Relaxed structures: Fm-3m NaBr(100) on Cmc21 Al4CO4(010)

6 cells of NaBr(100) on 2 of Al4CO4(010), with [001] along [100]; the film is strained by +2.7% and −2.7% in the plane and +0.3% along its normal. The learned potential PET-MAD placed the film on the substrate, for up to three pairs of terminations. DFT then relaxed up to 6 Å on each side of the interface, with the rest of the substrate held and the rest of the film rigid, and the same atoms of each slab alone.

The interface (80 Al, 42 Br, 20 C, 42 Na and 80 O atoms), relaxed in r2SCAN+rVV10:
264
Lattice="5.7319 0 0 0 18.1464 0 0 0 56" pbc="T T F"
O 2.862 0.694 7.24
O 2.862 9.767 7.24
C 5.728 2.744 7.754
C 5.728 11.818 7.754
Al 1.529 1.727 8.019
Al 4.195 1.728 8.018
Al 1.529 10.8 8.019
Al 4.195 10.801 8.018
Al 2.863 8.577 8.694
Al 2.863 17.65 8.694
O 2.862 2.646 8.849
O 2.862 11.72 8.849
O 1.36 0.247 9.121
O 4.367 0.248 9.12
Al 0.001 4.031 9.061
O 1.36 9.32 9.121
O 4.367 9.321 9.12
Al 0.001 13.104 9.061
O 2.864 7.087 9.671
O 2.864 16.16 9.671
O 1.375 4.737 9.962
O 4.356 4.735 9.963
O 1.375 13.81 9.962
O 4.356 13.808 9.963
Al 5.729 9.025 10.129
Al 5.729 18.098 10.129
Al 2.865 3.7 10.238
Al 2.865 12.773 10.238
Al 1.549 6.362 10.745
Al 4.18 6.361 10.746
Al 1.549 15.436 10.745
Al 4.18 15.434 10.746
C 5.729 7.387 11.145
C 5.729 16.46 11.145
O 5.731 1.394 11.18
O 5.731 10.467 11.18
C 2.865 2.945 12.033
O 2.864 5.92 11.953
C 2.865 12.019 12.033
O 2.864 14.994 11.953
Al 1.32 1.898 12.325
Al 4.411 1.9 12.326
Al 1.32 10.971 12.325
Al 4.411 10.973 12.326
Al 0 8.337 12.846
Al 0 17.41 12.846
O 1.462 0.299 13.149
O 4.27 0.299 13.149
O 1.462 9.372 13.149
O 4.27 9.372 13.149
O 0 2.708 13.213
Al 2.866 4.527 13.191
O 0 11.781 13.213
Al 2.866 13.601 13.191
O 0 7.245 14.206
Al 2.866 9.064 14.228
O 0 16.318 14.206
Al 2.866 18.137 14.228
O 1.462 4.835 14.269
O 4.27 4.835 14.269
O 1.462 13.909 14.269
O 4.27 13.909 14.269
Al 0 3.8 14.573
Al 0 12.874 14.573
Al 1.311 6.432 15.11
Al 4.421 6.432 15.11
Al 1.311 15.505 15.11
Al 4.421 15.505 15.11
O 2.866 1.405 15.358
C 2.866 7.48 15.366
O 2.866 10.479 15.358
C 2.866 16.553 15.366
C 0 2.943 16.303
O 0 5.942 16.311
C 0 12.017 16.303
O 0 15.015 16.311
Al 1.555 1.895 16.558
Al 4.177 1.895 16.558
Al 1.555 10.968 16.558
Al 4.177 10.968 16.558
Al 2.866 8.337 17.096
Al 2.866 17.41 17.096
O 1.404 0.299 17.399
O 4.327 0.299 17.399
Al 0 4.527 17.441
O 1.404 9.372 17.399
O 4.327 9.372 17.399
Al 0 13.601 17.441
O 2.866 2.708 17.462
O 2.866 11.781 17.462
O 1.404 4.835 18.519
O 4.327 4.835 18.519
O 2.866 7.245 18.456
Al 0 9.064 18.478
O 1.404 13.909 18.519
O 4.327 13.909 18.519
O 2.866 16.318 18.456
Al 0 18.137 18.478
Al 2.866 3.8 18.823
Al 2.866 12.874 18.823
Al 1.555 6.432 19.36
Al 4.177 6.432 19.36
Al 1.555 15.505 19.36
Al 4.177 15.505 19.36
O 0 1.405 19.608
C 0 7.48 19.616
O 0 10.479 19.608
C 0 16.553 19.616
C 2.866 2.943 20.553
O 2.866 5.942 20.561
C 2.866 12.017 20.553
O 2.866 15.015 20.561
Al 1.311 1.895 20.808
Al 4.421 1.895 20.808
Al 1.311 10.968 20.808
Al 4.421 10.968 20.808
Al 0 8.337 21.346
Al 0 17.41 21.346
O 1.462 0.299 21.649
O 4.27 0.299 21.649
O 1.462 9.372 21.649
O 4.27 9.372 21.649
O 0 2.708 21.712
Al 2.866 4.527 21.691
O 0 11.781 21.712
Al 2.866 13.601 21.691
O 0 7.245 22.706
Al 2.866 9.064 22.728
O 0 16.318 22.706
Al 2.866 18.137 22.728
O 1.462 4.835 22.769
O 4.27 4.835 22.769
O 1.462 13.909 22.769
O 4.27 13.909 22.769
Al 5.73 3.786 23.076
Al 0.002 12.859 23.076
Al 1.302 6.422 23.611
Al 4.405 6.435 23.593
Al 1.327 15.508 23.593
Al 4.43 15.495 23.611
O 2.866 1.384 23.932
C 2.852 7.481 23.87
O 2.866 10.457 23.932
C 2.88 16.554 23.87
C 5.72 2.885 24.783
O 5.7 5.927 24.777
C 0.013 11.958 24.783
O 0.033 15.001 24.777
Al 1.557 1.882 25.138
Al 4.176 10.955 25.138
Al 4.162 1.881 25.15
Al 1.571 10.954 25.15
Al 2.836 8.301 25.625
Al 2.897 17.374 25.624
O 1.412 0.25 25.928
Al 5.661 4.483 25.865
O 4.322 9.322 25.928
Al 0.072 13.556 25.865
O 4.376 0.258 25.954
O 1.358 9.332 25.955
O 2.852 2.649 26.13
O 2.882 11.722 26.13
Al 5.689 8.647 26.821
Al 0.044 17.72 26.821
O 4.29 4.724 26.939
O 1.3 4.781 26.892
O 1.444 13.797 26.939
O 4.434 13.854 26.893
O 2.784 7.189 26.958
O 2.95 16.263 26.958
Al 2.759 3.935 27.416
Al 2.975 13.008 27.416
Al 1.458 6.332 27.84
Al 4.092 6.295 27.83
Al 1.642 15.368 27.83
Al 4.276 15.405 27.84
C 5.627 7.344 28.137
C 0.108 16.417 28.137
O 2.761 5.465 28.765
O 2.973 14.538 28.765
Br 2.164 2.333 29.205
Br 3.574 11.407 29.203
Na 5.009 7.604 30.552
Na 0.73 16.676 30.552
Na 4.418 1.852 30.874
Na 2.151 5.089 30.895
Na 1.326 10.925 30.877
Na 3.588 14.163 30.894
Br 5.016 4.658 31.102
Br 2.07 8.142 31.117
Br 0.723 13.73 31.103
Br 3.669 17.215 31.118
Br 4.337 1.883 33.87
Na 1.655 7.896 33.947
Br 1.406 10.956 33.871
Na 4.087 16.97 33.947
Br 1.704 4.853 33.965
Na 4.563 4.941 33.951
Br 4.531 7.954 33.958
Br 4.037 13.927 33.965
Na 1.178 14.014 33.951
Br 1.21 17.026 33.959
Na 1.471 1.855 34.079
Na 4.271 10.929 34.08
Br 1.438 1.874 36.92
Na 4.304 1.874 36.92
Na 1.438 4.898 36.92
Br 4.304 4.898 36.92
Br 1.438 7.923 36.92
Na 4.304 7.923 36.92
Na 1.438 10.947 36.92
Br 4.304 10.947 36.92
Br 1.438 13.972 36.92
Na 4.304 13.972 36.92
Na 1.438 16.996 36.92
Br 4.304 16.996 36.92
Na 1.438 1.874 39.873
Br 4.304 1.874 39.873
Br 1.438 4.898 39.873
Na 4.304 4.898 39.873
Na 1.438 7.923 39.873
Br 4.304 7.923 39.873
Br 1.438 10.947 39.873
Na 4.304 10.947 39.873
Na 1.438 13.972 39.873
Br 4.304 13.972 39.873
Br 1.438 16.996 39.873
Na 4.304 16.996 39.873
Br 1.438 1.874 42.827
Na 4.304 1.874 42.827
Na 1.438 4.898 42.827
Br 4.304 4.898 42.827
Br 1.438 7.923 42.827
Na 4.304 7.923 42.827
Na 1.438 10.947 42.827
Br 4.304 10.947 42.827
Br 1.438 13.972 42.827
Na 4.304 13.972 42.827
Na 1.438 16.996 42.827
Br 4.304 16.996 42.827
Na 1.449 1.88 45.8
Br 4.31 1.872 45.764
Br 1.444 4.896 45.764
Na 4.315 4.904 45.8
Na 1.449 7.929 45.8
Br 4.31 7.921 45.764
Br 1.444 10.945 45.764
Na 4.315 10.953 45.8
Na 1.449 13.977 45.8
Br 4.31 13.97 45.764
Br 1.444 16.994 45.764
Na 4.315 17.002 45.8
Na 4.309 1.874 48.663
Na 1.443 4.898 48.663
Na 4.309 7.923 48.663
Na 1.443 10.947 48.663
Na 4.309 13.972 48.663
Na 1.443 16.996 48.663
Br 1.443 1.871 48.797
Br 4.309 4.895 48.797
Br 1.443 7.919 48.797
Br 4.309 10.944 48.797
Br 1.443 13.968 48.797
Br 4.309 16.993 48.797

The strained slab of Fm-3m NaBr(100) alone (42 Br and 42 Na atoms), relaxed in r2SCAN+rVV10:
84
Lattice="5.7319 0 0 0 18.1464 0 0 0 32" pbc="T T F"
Br 1.44 1.879 7.081
Br 4.306 4.905 7.077
Br 1.44 7.93 7.082
Br 4.306 10.954 7.085
Br 1.44 13.983 7.081
Br 4.307 17.006 7.083
Na 4.306 1.888 7.214
Na 1.44 4.909 7.216
Na 4.303 7.926 7.215
Na 1.437 10.952 7.216
Na 4.301 13.991 7.22
Na 1.436 17.007 7.218
Na 1.443 1.885 10.064
Br 4.305 1.891 10.106
Br 1.44 4.905 10.11
Na 4.308 4.902 10.069
Na 1.443 7.932 10.071
Br 4.305 7.926 10.108
Br 1.439 10.955 10.109
Na 4.306 10.955 10.068
Na 1.439 13.98 10.067
Br 4.305 13.982 10.11
Br 1.438 17.007 10.111
Na 4.306 17.012 10.066
Br 1.436 1.884 13.046
Na 4.302 1.884 13.046
Na 1.436 4.909 13.046
Br 4.302 4.909 13.046
Br 1.436 7.933 13.046
Na 4.302 7.933 13.046
Na 1.436 10.958 13.046
Br 4.302 10.958 13.046
Br 1.436 13.982 13.046
Na 4.302 13.982 13.046
Na 1.436 17.006 13.046
Br 4.302 17.006 13.046
Na 1.436 1.884 15.999
Br 4.302 1.884 15.999
Br 1.436 4.909 15.999
Na 4.302 4.909 15.999
Na 1.436 7.933 15.999
Br 4.302 7.933 15.999
Br 1.436 10.958 15.999
Na 4.302 10.958 15.999
Na 1.436 13.982 15.999
Br 4.302 13.982 15.999
Br 1.436 17.006 15.999
Na 4.302 17.006 15.999
Br 1.436 1.884 18.953
Na 4.302 1.884 18.953
Na 1.436 4.909 18.953
Br 4.302 4.909 18.953
Br 1.436 7.933 18.953
Na 4.302 7.933 18.953
Na 1.436 10.958 18.953
Br 4.302 10.958 18.953
Br 1.436 13.982 18.953
Na 4.302 13.982 18.953
Na 1.436 17.006 18.953
Br 4.302 17.006 18.953
Na 1.446 1.89 21.926
Br 4.307 1.882 21.89
Br 1.441 4.907 21.89
Na 4.312 4.914 21.926
Na 1.446 7.939 21.926
Br 4.307 7.931 21.89
Br 1.441 10.956 21.89
Na 4.312 10.963 21.926
Na 1.446 13.988 21.926
Br 4.307 13.98 21.89
Br 1.441 17.004 21.89
Na 4.312 17.012 21.926
Na 4.307 1.884 24.789
Na 1.441 4.909 24.789
Na 4.307 7.933 24.789
Na 1.441 10.957 24.789
Na 4.307 13.982 24.789
Na 1.441 17.006 24.789
Br 1.441 1.881 24.923
Br 4.307 4.905 24.923
Br 1.441 7.93 24.923
Br 4.307 10.954 24.923
Br 1.441 13.979 24.923
Br 4.307 17.003 24.923
